Relaxed structures from a DFT study of these cases:
- RuO4 adsorbed on a full inhibitor layer of methanethiol (bound by MeSH → CH3S* + ½ H2; 6.3 per nm²) on bare Ru(0001)
- the reaction RuO4 → RuO3* + O* at a full inhibitor layer of methanethiol (bound by MeSH → CH3S* + ½ H2; 6.3 per nm²) on bare Ru(0001)
- RuO4 adsorbed on a full inhibitor layer of methanethiol (bound by MeSH → CH3S* + ½ H2; 6.3 per nm²), less one molecule per cell, on bare Ru(0001)
- the reaction RuO4 → RuO3* + O* at a full inhibitor layer of methanethiol (bound by MeSH → CH3S* + ½ H2; 6.3 per nm²), less one molecule per cell, on bare Ru(0001)

They can include metastable forms and reference structures, such as a clean host or a free molecule. Learned potentials proposed many of the starting structures, and made any amorphous part.

A slab (C10H30O4Ru101S10), relaxed in r2SCAN+rVV10 with the first 50 atoms held:
155
Lattice="13.485 0 0 -6.7425 11.6784 0 0 0 25" pbc="T T F"
Ru 0 1.557 6
Ru 2.697 1.557 6
Ru 5.394 1.557 6
Ru 8.091 1.557 6
Ru 10.788 1.557 6
Ru -1.349 3.893 6
Ru 1.348 3.893 6
Ru 4.045 3.893 6
Ru 6.742 3.893 6
Ru 9.439 3.893 6
Ru -2.697 6.229 6
Ru 0 6.229 6
Ru 2.697 6.229 6
Ru 5.394 6.229 6
Ru 8.091 6.229 6
Ru -4.046 8.564 6
Ru -1.349 8.564 6
Ru 1.348 8.564 6
Ru 4.045 8.564 6
Ru 6.742 8.564 6
Ru -5.394 10.9 6
Ru -2.697 10.9 6
Ru 0 10.9 6
Ru 2.697 10.9 6
Ru 5.394 10.9 6
Ru 1.348 0.779 8.126
Ru 4.045 0.779 8.126
Ru 6.742 0.779 8.126
Ru 9.439 0.779 8.126
Ru 12.136 0.779 8.126
Ru 0 3.114 8.126
Ru 2.697 3.114 8.126
Ru 5.394 3.114 8.126
Ru 8.091 3.114 8.126
Ru 10.788 3.114 8.126
Ru -1.349 5.45 8.126
Ru 1.348 5.45 8.126
Ru 4.045 5.45 8.126
Ru 6.742 5.45 8.126
Ru 9.439 5.45 8.126
Ru -2.697 7.786 8.126
Ru 0 7.786 8.126
Ru 2.697 7.786 8.126
Ru 5.394 7.786 8.126
Ru 8.091 7.786 8.126
Ru -4.046 10.121 8.126
Ru -1.349 10.121 8.126
Ru 1.348 10.121 8.126
Ru 4.045 10.121 8.126
Ru 6.742 10.121 8.126
Ru 5.408 1.547 10.23
Ru 0.009 1.551 10.232
Ru 2.7 1.553 10.231
Ru 8.088 1.564 10.24
Ru 1.363 3.906 10.248
Ru 6.751 3.883 10.231
Ru 9.444 3.89 10.218
Ru 0.015 6.221 10.236
Ru 2.702 6.226 10.211
Ru 4.056 8.548 10.225
Ru -4.039 8.559 10.219
Ru 1.349 8.58 10.231
Ru -5.407 10.905 10.239
Ru -2.688 10.889 10.241
Ru 2.704 10.902 10.227
Ru 5.409 10.889 10.241
Ru 10.787 1.573 10.273
Ru -1.361 3.873 10.253
Ru 4.045 3.904 10.273
Ru -2.696 6.23 10.266
Ru 5.378 6.214 10.266
Ru 8.103 6.242 10.255
Ru -1.365 8.557 10.259
Ru 6.75 8.56 10.26
Ru 0.005 10.899 10.26
Ru 6.718 0.748 12.35
Ru 1.357 0.752 12.307
Ru 4.035 0.789 12.29
Ru 9.42 0.767 12.303
Ru 12.176 0.762 12.308
Ru 0.007 3.13 12.294
Ru 2.673 3.104 12.313
Ru 5.435 3.117 12.291
Ru 8.091 3.091 12.294
Ru 1.351 5.433 12.316
Ru 9.419 5.447 12.311
Ru -1.293 5.464 12.292
Ru 6.761 5.467 12.301
Ru 0.017 7.805 12.293
Ru 2.696 7.785 12.262
Ru 5.427 7.835 12.322
Ru 8.101 7.765 12.312
Ru -4.051 10.136 12.274
Ru 1.367 10.107 12.308
Ru 4.039 10.121 12.276
Ru -1.315 10.177 12.338
Ru 6.721 10.087 12.36
Ru -2.649 7.767 12.55
Ru 10.83 3.084 12.564
Ru 4.097 5.434 12.551
S 2.67 1.521 14.021
S 9.263 3.959 14.019
S 2.59 6.384 14.022
S -4.109 8.722 14.018
S 2.793 10.944 14.03
S -1.14 2.238 14.068
S 5.526 4.497 14.1
S -1.146 6.886 14.051
S 5.729 9.002 14.338
S -0.998 11.416 14.326
H 7.368 7.326 15.127
H 0.538 9.685 15.179
C 6.611 7.965 15.579
C 0.009 10.539 15.597
H 3.822 4.009 15.712
C 2.814 6.931 15.748
H 3.602 7.685 15.729
H 4.471 11.227 15.706
C 2.767 1.116 15.792
C 8.998 3.848 15.822
C 4.894 4.198 15.789
C -1.142 6.617 15.848
C -3.657 8.901 15.778
H -2.659 9.335 15.807
C 3.399 11.04 15.753
H 3.146 0.097 15.855
C -1.367 2.479 15.854
O 1.392 4.057 15.977
H 8.099 4.43 16.028
H 5.843 7.346 16.045
H 0.71 11.244 16.038
H 11.163 2.047 16.146
H 8.837 2.802 16.08
H -1.333 3.549 16.052
H -0.301 5.953 16.054
H -2.078 6.136 16.132
H 1.867 7.373 16.06
H 1.775 1.212 16.228
H 5.418 3.326 16.179
H -4.38 9.572 16.239
H 3.207 10.087 16.245
H 9.616 0.167 16.265
H 3.458 1.803 16.277
H -3.683 7.925 16.261
H 7.046 8.618 16.335
H -0.545 1.988 16.373
H 9.852 4.256 16.359
H 5.09 5.067 16.415
H 3.064 6.091 16.392
H -1.019 7.564 16.37
H -0.694 10.218 16.369
Ru 1.423 4.031 17.708
O 0.879 2.49 18.236
O 3.044 4.313 18.196
O 0.376 5.271 18.267

A slab (C10H30O4Ru101S10), relaxed in r2SCAN+rVV10 with the first 50 atoms held:
155
Lattice="13.485 0 0 -6.7425 11.6784 0 0 0 25" pbc="T T F"
Ru 0 1.557 6
Ru 2.697 1.557 6
Ru 5.394 1.557 6
Ru 8.091 1.557 6
Ru 10.788 1.557 6
Ru -1.349 3.893 6
Ru 1.348 3.893 6
Ru 4.045 3.893 6
Ru 6.742 3.893 6
Ru 9.439 3.893 6
Ru -2.697 6.229 6
Ru 0 6.229 6
Ru 2.697 6.229 6
Ru 5.394 6.229 6
Ru 8.091 6.229 6
Ru -4.046 8.564 6
Ru -1.349 8.564 6
Ru 1.348 8.564 6
Ru 4.045 8.564 6
Ru 6.742 8.564 6
Ru -5.394 10.9 6
Ru -2.697 10.9 6
Ru 0 10.9 6
Ru 2.697 10.9 6
Ru 5.394 10.9 6
Ru 1.348 0.779 8.126
Ru 4.045 0.779 8.126
Ru 6.742 0.779 8.126
Ru 9.439 0.779 8.126
Ru 12.136 0.779 8.126
Ru 0 3.114 8.126
Ru 2.697 3.114 8.126
Ru 5.394 3.114 8.126
Ru 8.091 3.114 8.126
Ru 10.788 3.114 8.126
Ru -1.349 5.45 8.126
Ru 1.348 5.45 8.126
Ru 4.045 5.45 8.126
Ru 6.742 5.45 8.126
Ru 9.439 5.45 8.126
Ru -2.697 7.786 8.126
Ru 0 7.786 8.126
Ru 2.697 7.786 8.126
Ru 5.394 7.786 8.126
Ru 8.091 7.786 8.126
Ru -4.046 10.121 8.126
Ru -1.349 10.121 8.126
Ru 1.348 10.121 8.126
Ru 4.045 10.121 8.126
Ru 6.742 10.121 8.126
Ru 5.409 1.548 10.231
Ru 0.007 1.552 10.229
Ru 2.7 1.554 10.229
Ru 8.087 1.563 10.24
Ru 1.364 3.905 10.248
Ru 6.75 3.884 10.232
Ru 9.445 3.891 10.22
Ru 0.014 6.221 10.236
Ru 2.703 6.226 10.211
Ru 4.058 8.548 10.224
Ru -4.039 8.559 10.22
Ru 1.349 8.581 10.231
Ru -5.408 10.905 10.237
Ru -2.688 10.888 10.242
Ru 2.703 10.903 10.227
Ru 5.409 10.889 10.237
Ru 10.786 1.572 10.272
Ru -1.361 3.873 10.251
Ru 4.045 3.903 10.274
Ru -2.697 6.229 10.267
Ru 5.378 6.215 10.268
Ru 8.1 6.24 10.259
Ru -1.365 8.558 10.259
Ru 6.75 8.56 10.26
Ru 0.005 10.899 10.261
Ru 1.356 0.755 12.3
Ru 4.035 0.786 12.288
Ru 9.42 0.768 12.305
Ru 12.178 0.763 12.306
Ru 0.007 3.129 12.293
Ru 2.672 3.104 12.313
Ru 5.436 3.121 12.293
Ru 8.087 3.089 12.294
Ru 1.35 5.431 12.316
Ru 9.418 5.449 12.315
Ru -1.295 5.467 12.29
Ru 6.758 5.467 12.303
Ru 0.02 7.805 12.293
Ru 2.697 7.785 12.26
Ru 5.428 7.835 12.325
Ru 8.1 7.765 12.312
Ru -4.051 10.137 12.275
Ru 1.367 10.106 12.31
Ru 4.042 10.122 12.275
Ru -1.315 10.178 12.338
Ru 6.718 0.749 12.35
Ru 6.72 10.088 12.36
Ru -2.653 7.765 12.543
Ru 10.828 3.085 12.568
Ru 4.096 5.431 12.556
S 2.662 1.505 14.019
S 9.26 3.951 14.021
S 2.591 6.388 14.019
S -1.152 6.887 14.049
S -4.104 8.724 14.02
S 2.793 10.939 14.027
S -1.138 2.235 14.065
S 5.496 4.475 14.128
S 5.737 9.005 14.338
S -0.997 11.418 14.326
H 7.386 7.337 15.121
H 0.55 9.697 15.179
C 6.628 7.972 15.575
C 0.009 10.543 15.598
H 3.733 3.887 15.66
C 2.839 6.934 15.738
H 3.649 7.663 15.713
H 4.455 11.194 15.724
C 2.678 1.041 15.779
C 9.022 3.778 15.822
C 4.802 4.073 15.777
C -1.152 6.537 15.831
C -3.616 8.876 15.775
H -2.624 9.325 15.79
C 3.382 11.008 15.757
H 2.166 0.083 15.854
C -1.308 2.424 15.864
H 8.863 2.722 16.039
H -0.314 5.856 15.991
H 5.865 7.348 16.045
H 1.907 7.411 16.046
H 0.699 11.253 16.049
H 3.717 0.948 16.095
H 5.319 3.178 16.122
H -1.278 3.487 16.098
O 1.314 4.232 16.124
H 8.128 4.352 16.068
H -2.089 6.046 16.092
H 11.238 1.97 16.175
H -3.619 7.89 16.236
H 3.184 10.047 16.231
H 9.595 0.127 16.276
H 2.151 1.803 16.35
H -0.461 1.923 16.334
H 7.062 8.627 16.331
H -4.335 9.527 16.269
H 9.886 4.161 16.362
H 3.052 6.09 16.389
H -1.021 7.455 16.402
H -0.695 10.209 16.363
H 4.979 4.902 16.461
Ru 1.256 4.19 17.856
O 1.164 2.547 18.339
O -0.148 5.049 18.345
O 2.681 4.941 18.443

A slab (C10H30O4Ru101S10, net moment 0.9 μB), relaxed in r2SCAN+rVV10 with the first 50 atoms held:
155
Lattice="13.485 0 0 -6.7425 11.6784 0 0 0 25" pbc="T T F"
Ru 0 1.557 6
Ru 2.697 1.557 6
Ru 5.394 1.557 6
Ru 8.091 1.557 6
Ru 10.788 1.557 6
Ru -1.349 3.893 6
Ru 1.348 3.893 6
Ru 4.045 3.893 6
Ru 6.742 3.893 6
Ru 9.439 3.893 6
Ru -2.697 6.229 6
Ru 0 6.229 6
Ru 2.697 6.229 6
Ru 5.394 6.229 6
Ru 8.091 6.229 6
Ru -4.046 8.564 6
Ru -1.349 8.564 6
Ru 1.348 8.564 6
Ru 4.045 8.564 6
Ru 6.742 8.564 6
Ru -5.394 10.9 6
Ru -2.697 10.9 6
Ru 0 10.9 6
Ru 2.697 10.9 6
Ru 5.394 10.9 6
Ru 1.348 0.779 8.126
Ru 4.045 0.779 8.126
Ru 6.742 0.779 8.126
Ru 9.439 0.779 8.126
Ru 12.136 0.779 8.126
Ru 0 3.114 8.126
Ru 2.697 3.114 8.126
Ru 5.394 3.114 8.126
Ru 8.091 3.114 8.126
Ru 10.788 3.114 8.126
Ru -1.349 5.45 8.126
Ru 1.348 5.45 8.126
Ru 4.045 5.45 8.126
Ru 6.742 5.45 8.126
Ru 9.439 5.45 8.126
Ru -2.697 7.786 8.126
Ru 0 7.786 8.126
Ru 2.697 7.786 8.126
Ru 5.394 7.786 8.126
Ru 8.091 7.786 8.126
Ru -4.046 10.121 8.126
Ru -1.349 10.121 8.126
Ru 1.348 10.121 8.126
Ru 4.045 10.121 8.126
Ru 6.742 10.121 8.126
Ru 5.408 1.547 10.231
Ru 0.009 1.551 10.232
Ru 2.7 1.553 10.231
Ru 8.088 1.564 10.239
Ru 1.363 3.905 10.247
Ru 6.751 3.883 10.231
Ru 9.444 3.891 10.218
Ru 0.015 6.221 10.236
Ru 2.702 6.226 10.211
Ru 4.057 8.547 10.224
Ru -4.039 8.558 10.219
Ru 1.35 8.581 10.231
Ru -5.407 10.906 10.238
Ru -2.689 10.889 10.242
Ru 2.704 10.902 10.228
Ru 5.409 10.889 10.24
Ru 10.787 1.573 10.273
Ru -1.361 3.873 10.253
Ru 4.044 3.904 10.273
Ru -2.695 6.23 10.266
Ru 5.378 6.215 10.266
Ru 8.102 6.242 10.256
Ru -1.365 8.558 10.259
Ru 6.75 8.56 10.26
Ru 0.005 10.899 10.262
Ru 1.357 0.752 12.307
Ru 4.035 0.789 12.291
Ru 9.42 0.768 12.303
Ru 12.176 0.762 12.307
Ru 0.007 3.13 12.294
Ru 2.672 3.104 12.312
Ru 5.435 3.118 12.291
Ru 8.091 3.091 12.293
Ru 1.352 5.433 12.315
Ru 9.419 5.447 12.312
Ru -1.294 5.464 12.293
Ru 6.76 5.467 12.302
Ru 0.018 7.805 12.293
Ru 2.696 7.784 12.262
Ru 5.427 7.835 12.323
Ru 8.1 7.765 12.312
Ru -4.051 10.136 12.274
Ru 1.367 10.106 12.31
Ru 4.04 10.121 12.277
Ru -1.316 10.178 12.338
Ru 6.718 0.748 12.35
Ru 6.721 10.087 12.36
Ru -2.649 7.767 12.55
Ru 10.83 3.083 12.563
Ru 4.095 5.434 12.553
S 2.669 1.521 14.021
S 9.263 3.958 14.019
S 2.588 6.385 14.022
S -4.108 8.722 14.018
S 2.794 10.945 14.03
S -1.139 2.239 14.067
S 5.523 4.497 14.101
S -1.145 6.886 14.052
S 5.729 9.007 14.335
S -0.997 11.416 14.325
H 7.365 7.331 15.13
H 0.537 9.684 15.183
C 6.61 7.973 15.58
C 0.008 10.54 15.598
H 3.823 4.007 15.717
C 2.812 6.93 15.747
H 3.599 7.686 15.728
H 4.468 11.232 15.711
C 2.769 1.114 15.791
C 8.998 3.846 15.822
C 4.894 4.198 15.791
C -1.137 6.612 15.847
C -3.659 8.902 15.78
H -2.661 9.336 15.811
C 3.396 11.041 15.755
H 3.144 0.094 15.85
C -1.362 2.479 15.854
O 1.386 4.061 15.956
H 8.101 4.43 16.029
H -0.297 5.946 16.05
H 5.84 7.359 16.049
H 0.709 11.245 16.04
H 11.167 2.05 16.146
H 8.835 2.8 16.079
H -1.323 3.549 16.052
H -2.073 6.132 16.132
H 1.865 7.371 16.059
H 1.778 1.215 16.23
H 5.422 3.328 16.18
H -4.382 9.575 16.238
H 3.205 10.087 16.246
H 9.61 0.166 16.266
H 3.462 1.799 16.276
H -3.687 7.928 16.264
H 7.046 8.628 16.334
H -0.541 1.986 16.373
H 9.854 4.252 16.359
H 5.089 5.067 16.416
H 3.06 6.089 16.391
H -1.011 7.558 16.371
H -0.696 10.221 16.37
Ru 1.411 4.03 17.692
O 0.871 2.482 18.213
O 3.034 4.325 18.177
O 0.348 5.263 18.245

A slab (C10H30Ru100S10), relaxed in r2SCAN+rVV10 with the first 50 atoms held:
150
Lattice="13.485 0 0 -6.7425 11.6784 0 0 0 25" pbc="T T F"
Ru 0 1.557 6
Ru 2.697 1.557 6
Ru 5.394 1.557 6
Ru 8.091 1.557 6
Ru 10.788 1.557 6
Ru -1.349 3.893 6
Ru 1.348 3.893 6
Ru 4.045 3.893 6
Ru 6.742 3.893 6
Ru 9.439 3.893 6
Ru -2.697 6.229 6
Ru 0 6.229 6
Ru 2.697 6.229 6
Ru 5.394 6.229 6
Ru 8.091 6.229 6
Ru -4.046 8.564 6
Ru -1.349 8.564 6
Ru 1.348 8.564 6
Ru 4.045 8.564 6
Ru 6.742 8.564 6
Ru -5.394 10.9 6
Ru -2.697 10.9 6
Ru 0 10.9 6
Ru 2.697 10.9 6
Ru 5.394 10.9 6
Ru 1.348 0.779 8.126
Ru 4.045 0.779 8.126
Ru 6.742 0.779 8.126
Ru 9.439 0.779 8.126
Ru 12.136 0.779 8.126
Ru 0 3.114 8.126
Ru 2.697 3.114 8.126
Ru 5.394 3.114 8.126
Ru 8.091 3.114 8.126
Ru 10.788 3.114 8.126
Ru -1.349 5.45 8.126
Ru 1.348 5.45 8.126
Ru 4.045 5.45 8.126
Ru 6.742 5.45 8.126
Ru 9.439 5.45 8.126
Ru -2.697 7.786 8.126
Ru 0 7.786 8.126
Ru 2.697 7.786 8.126
Ru 5.394 7.786 8.126
Ru 8.091 7.786 8.126
Ru -4.046 10.121 8.126
Ru -1.349 10.121 8.126
Ru 1.348 10.121 8.126
Ru 4.045 10.121 8.126
Ru 6.742 10.121 8.126
Ru 5.408 1.548 10.234
Ru 0.008 1.552 10.23
Ru 2.7 1.552 10.227
Ru 8.087 1.563 10.238
Ru 1.364 3.903 10.247
Ru 6.75 3.884 10.231
Ru 9.446 3.889 10.219
Ru 0.015 6.22 10.239
Ru 2.705 6.225 10.21
Ru 4.057 8.547 10.224
Ru -4.038 8.559 10.213
Ru 1.35 8.579 10.237
Ru -5.409 10.904 10.236
Ru -2.686 10.89 10.24
Ru 2.704 10.901 10.227
Ru 5.409 10.888 10.245
Ru 10.787 1.574 10.273
Ru -1.361 3.876 10.254
Ru 4.046 3.904 10.278
Ru -2.695 6.232 10.274
Ru 5.378 6.213 10.269
Ru 8.103 6.238 10.258
Ru -1.365 8.557 10.266
Ru 6.75 8.56 10.26
Ru 0.007 10.899 10.264
Ru 1.356 0.752 12.297
Ru 4.037 0.786 12.291
Ru 9.422 0.768 12.299
Ru 12.176 0.753 12.307
Ru 0.002 3.125 12.29
Ru 2.672 3.103 12.312
Ru 5.437 3.12 12.293
Ru 8.092 3.091 12.287
Ru 1.349 5.428 12.315
Ru -1.296 5.459 12.3
Ru 6.764 5.47 12.296
Ru 9.419 5.452 12.316
Ru 0.023 7.811 12.297
Ru 2.7 7.786 12.264
Ru 5.429 7.832 12.323
Ru 8.101 7.763 12.308
Ru -4.052 10.133 12.263
Ru 1.369 10.107 12.311
Ru 4.042 10.119 12.276
Ru -1.314 10.178 12.34
Ru 6.722 0.749 12.352
Ru 6.723 10.083 12.363
Ru 10.829 3.081 12.567
Ru 4.104 5.424 12.562
Ru -2.644 7.771 12.556
S 2.656 1.506 14.024
S 9.253 3.949 14.02
S 2.574 6.375 14.012
S -4.116 8.737 14.008
S 2.817 10.961 14.035
S -1.127 2.26 14.077
S 5.504 4.455 14.144
S -1.157 6.888 14.065
S -0.984 11.413 14.335
S 5.73 8.974 14.355
H 7.433 7.342 15.121
H 0.551 9.665 15.166
H 3.647 3.853 15.552
C 6.605 7.89 15.567
C 0.031 10.52 15.595
H 4.532 11.41 15.641
C 4.704 4.031 15.746
C 3.482 11.133 15.735
C 2.643 1.082 15.81
C -1.209 2.747 15.84
C 8.959 3.704 15.809
C 2.706 6.846 15.778
C -3.777 9.108 15.767
H -2.818 9.624 15.805
H -1.28 3.833 15.875
C -1.414 6.752 15.87
H 5.86 7.175 15.92
H 3.62 7.43 15.893
H 1.799 0.414 15.981
H 3.59 0.586 16.031
H 8.874 2.632 15.989
H 8.012 4.2 16.027
H -2.382 6.28 16.044
H 1.836 7.469 15.991
H 0.745 11.213 16.036
H 5.184 3.123 16.111
H -4.574 9.769 16.103
H 3.394 10.172 16.243
H 9.653 0.222 16.258
H 11.411 2.28 16.309
H -0.289 2.407 16.314
H -0.608 6.129 16.257
H -1.376 7.742 16.322
H 2.537 1.993 16.397
H 9.767 4.141 16.396
H 4.846 4.852 16.449
H 2.711 5.96 16.411
H -3.774 8.191 16.353
H 6.944 8.501 16.405
H -0.669 10.194 16.369

A slab (C10H30O4Ru101S10), relaxed in r2SCAN+rVV10 with the first 50 atoms held:
155
Lattice="13.485 0 0 -6.7425 11.6784 0 0 0 25" pbc="T T F"
Ru 0 1.557 6
Ru 2.697 1.557 6
Ru 5.394 1.557 6
Ru 8.091 1.557 6
Ru 10.788 1.557 6
Ru -1.349 3.893 6
Ru 1.348 3.893 6
Ru 4.045 3.893 6
Ru 6.742 3.893 6
Ru 9.439 3.893 6
Ru -2.697 6.229 6
Ru 0 6.229 6
Ru 2.697 6.229 6
Ru 5.394 6.229 6
Ru 8.091 6.229 6
Ru -4.046 8.564 6
Ru -1.349 8.564 6
Ru 1.348 8.564 6
Ru 4.045 8.564 6
Ru 6.742 8.564 6
Ru -5.394 10.9 6
Ru -2.697 10.9 6
Ru 0 10.9 6
Ru 2.697 10.9 6
Ru 5.394 10.9 6
Ru 1.348 0.779 8.126
Ru 4.045 0.779 8.126
Ru 6.742 0.779 8.126
Ru 9.439 0.779 8.126
Ru 12.136 0.779 8.126
Ru 0 3.114 8.126
Ru 2.697 3.114 8.126
Ru 5.394 3.114 8.126
Ru 8.091 3.114 8.126
Ru 10.788 3.114 8.126
Ru -1.349 5.45 8.126
Ru 1.348 5.45 8.126
Ru 4.045 5.45 8.126
Ru 6.742 5.45 8.126
Ru 9.439 5.45 8.126
Ru -2.697 7.786 8.126
Ru 0 7.786 8.126
Ru 2.697 7.786 8.126
Ru 5.394 7.786 8.126
Ru 8.091 7.786 8.126
Ru -4.046 10.121 8.126
Ru -1.349 10.121 8.126
Ru 1.348 10.121 8.126
Ru 4.045 10.121 8.126
Ru 6.742 10.121 8.126
Ru -0.012 1.561 10.228
Ru 2.716 1.575 10.236
Ru 8.103 1.572 10.228
Ru 1.363 3.88 10.235
Ru 4.039 3.855 10.247
Ru 9.449 3.894 10.222
Ru -0.02 6.235 10.222
Ru 2.691 6.228 10.207
Ru -4.055 8.563 10.243
Ru -1.337 8.555 10.225
Ru 1.353 8.57 10.226
Ru 6.731 8.586 10.223
Ru 0.009 10.892 10.213
Ru 2.724 10.896 10.242
Ru 5.378 1.557 10.256
Ru 10.807 1.562 10.281
Ru -1.37 3.901 10.275
Ru 6.747 3.896 10.259
Ru -2.705 6.196 10.262
Ru 5.421 6.244 10.256
Ru 8.104 6.222 10.277
Ru 4.066 8.576 10.262
Ru -5.393 10.89 10.272
Ru -2.699 10.917 10.264
Ru 5.397 10.862 10.255
Ru 1.354 5.45 12.249
Ru 4.028 5.456 12.245
Ru 1.321 0.769 12.288
Ru 6.769 0.803 12.274
Ru 9.401 0.794 12.295
Ru 0.033 3.119 12.276
Ru 5.452 3.148 12.345
Ru 8.066 3.08 12.29
Ru -2.678 7.805 12.263
Ru 0.004 7.757 12.308
Ru 2.649 7.762 12.272
Ru -1.312 10.104 12.272
Ru 1.328 10.105 12.278
Ru 12.182 0.823 12.402
Ru 6.708 5.377 12.355
Ru -1.298 5.505 12.358
Ru 5.391 7.729 12.4
Ru 8.137 7.765 12.351
Ru -3.972 10.085 12.368
Ru 4.136 0.756 12.51
Ru 10.87 3.083 12.495
Ru 9.429 5.498 12.502
Ru 6.822 10.17 12.477
Ru 2.678 3.128 12.557
Ru 3.986 10.096 12.653
O 6.803 8.504 13.585
O 5.434 10.983 13.671
S 9.394 3.826 14.016
S 2.657 4.915 14.016
S -1.136 11.531 14.048
S 2.627 1.379 14.096
S -1.186 2.345 14.142
S -4.042 7.125 14.111
S 4.006 8.259 14.119
S 2.386 11.053 14.053
S -0.4 6.631 14.323
O -3.852 9.985 14.343
S 5.803 4.32 14.391
Ru -5.285 11.154 14.576
H -1.863 8.459 15.133
H 7.277 2.498 15.178
H 7.617 6.511 15.55
H 10.679 1.366 15.595
C 6.74 3.331 15.631
H -2.456 4.586 15.605
C 8.42 7.246 15.626
C -1.292 7.648 15.577
H 8.01 8.255 15.638
C 11.745 1.561 15.701
H 3.724 2.741 15.746
C 10.004 4.231 15.709
C 4.846 8.47 15.742
H 5.495 9.346 15.686
H 12.313 0.635 15.808
C 2.878 2.054 15.792
C 2.515 5.334 15.777
H 2.373 6.416 15.806
C -1.482 11.381 15.833
H 5.434 7.567 15.898
C 2.41 10.778 15.869
H -2.469 10.928 15.93
H 1.959 2.579 16.047
O -6.277 11.036 15.979
H 9.362 5.005 16.118
H 2.041 9.77 16.053
H 7.424 3.973 16.184
H 1.641 4.838 16.195
H -1.946 7.001 16.165
H -0.508 8.046 16.226
H -0.72 10.719 16.243
H 3.425 10.901 16.244
H 5.317 0.685 16.298
H 5.987 2.956 16.327
H 9.945 3.337 16.324
H 3.437 5.041 16.277
H 1.742 11.518 16.313
H 3.042 1.227 16.478
H 11.95 2.242 16.525
H 9.055 7.08 16.495
H 4.089 8.575 16.517

A slab (C9H27O4Ru101S9), relaxed in r2SCAN+rVV10 with the first 50 atoms held:
150
Lattice="13.485 0 0 -6.7425 11.6784 0 0 0 22.5" pbc="T T F"
Ru 0 1.557 6
Ru 2.697 1.557 6
Ru 5.394 1.557 6
Ru 8.091 1.557 6
Ru 10.788 1.557 6
Ru -1.349 3.893 6
Ru 1.348 3.893 6
Ru 4.045 3.893 6
Ru 6.742 3.893 6
Ru 9.439 3.893 6
Ru -2.697 6.229 6
Ru 0 6.229 6
Ru 2.697 6.229 6
Ru 5.394 6.229 6
Ru 8.091 6.229 6
Ru -4.046 8.564 6
Ru -1.349 8.564 6
Ru 1.348 8.564 6
Ru 4.045 8.564 6
Ru 6.742 8.564 6
Ru -5.394 10.9 6
Ru -2.697 10.9 6
Ru 0 10.9 6
Ru 2.697 10.9 6
Ru 5.394 10.9 6
Ru 1.348 0.779 8.126
Ru 4.045 0.779 8.126
Ru 6.742 0.779 8.126
Ru 9.439 0.779 8.126
Ru 12.136 0.779 8.126
Ru 0 3.114 8.126
Ru 2.697 3.114 8.126
Ru 5.394 3.114 8.126
Ru 8.091 3.114 8.126
Ru 10.788 3.114 8.126
Ru -1.349 5.45 8.126
Ru 1.348 5.45 8.126
Ru 4.045 5.45 8.126
Ru 6.742 5.45 8.126
Ru 9.439 5.45 8.126
Ru -2.697 7.786 8.126
Ru 0 7.786 8.126
Ru 2.697 7.786 8.126
Ru 5.394 7.786 8.126
Ru 8.091 7.786 8.126
Ru -4.046 10.121 8.126
Ru -1.349 10.121 8.126
Ru 1.348 10.121 8.126
Ru 4.045 10.121 8.126
Ru 6.742 10.121 8.126
Ru 0.017 1.544 10.237
Ru 5.395 1.556 10.22
Ru 8.104 1.565 10.245
Ru 6.756 3.885 10.231
Ru 9.444 3.896 10.216
Ru -0.005 6.225 10.245
Ru 2.7 6.223 10.224
Ru 8.1 6.238 10.24
Ru -4.042 8.567 10.225
Ru -1.341 8.557 10.247
Ru 1.338 8.568 10.249
Ru 4.051 8.554 10.241
Ru -5.407 10.919 10.238
Ru -2.7 10.898 10.227
Ru 0.004 10.893 10.23
Ru 2.697 10.894 10.235
Ru 5.402 10.888 10.229
Ru 2.681 1.562 10.264
Ru 10.784 1.569 10.268
Ru -1.361 3.878 10.265
Ru 1.364 3.895 10.255
Ru 4.037 3.901 10.271
Ru -2.689 6.211 10.254
Ru 5.379 6.222 10.258
Ru 6.748 8.56 10.257
Ru -4.059 10.119 12.248
Ru 4.064 0.786 12.285
Ru 6.699 0.778 12.281
Ru 9.415 0.766 12.319
Ru 12.162 0.782 12.276
Ru 0.036 3.106 12.303
Ru 5.444 3.111 12.283
Ru 8.08 3.09 12.313
Ru 1.354 5.438 12.289
Ru -1.314 5.487 12.331
Ru 6.764 5.478 12.29
Ru 9.443 5.462 12.297
Ru -2.691 7.797 12.303
Ru -0.037 7.779 12.343
Ru 2.695 7.802 12.291
Ru 5.42 7.845 12.329
Ru 8.112 7.781 12.306
Ru -1.303 10.133 12.311
Ru 1.343 10.103 12.312
Ru 4.02 10.131 12.294
Ru 6.721 10.085 12.335
Ru 1.386 0.766 12.391
Ru 2.679 3.059 12.383
Ru 10.825 3.085 12.546
Ru 4.106 5.43 12.53
S 9.311 3.995 14.014
S 5.59 4.537 14.046
S 2.597 6.296 13.992
S -4.027 8.713 14.03
S -1.231 2.157 14.076
S 2.65 10.809 14.059
S -1.315 11.669 14.082
S -0.596 6.52 14.311
S 5.728 9.068 14.317
O 1.475 0.674 14.367
O 2.803 3.004 14.355
H 7.374 7.421 15.152
H -2.802 6.755 15.348
H 7.298 0.438 15.53
Ru 2.14 1.85 15.611
C -1.785 7.043 15.605
C 6.56 8.008 15.574
H 2.899 9.031 15.617
C 6.238 0.265 15.706
H 10.726 1.236 15.651
C 11.754 1.589 15.733
H -1.722 8.123 15.724
C -4.046 9.562 15.655
C 2.8 10.109 15.744
H -4.928 10.202 15.657
H -3.157 10.191 15.702
C 9.496 4.066 15.83
C 5.421 4.201 15.827
C 2.55 6.023 15.789
H 5.78 7.342 15.947
H 12.434 0.774 15.979
H 4.529 3.591 15.962
H 2.501 4.947 15.953
H 6.312 3.642 16.111
H 10.514 4.377 16.06
H 1.64 6.503 16.147
H 5.744 1.123 16.156
H 9.284 3.084 16.25
H 8.779 4.803 16.194
H 3.434 6.471 16.242
H 3.694 10.514 16.215
H 1.904 10.358 16.31
H -0.673 11.062 16.325
H 11.874 2.398 16.448
H 5.365 5.135 16.383
H 6.911 8.643 16.387
O 3.428 1.111 16.47
O 0.891 2.65 16.468
H -1.463 6.547 16.524
H -4.063 8.829 16.461
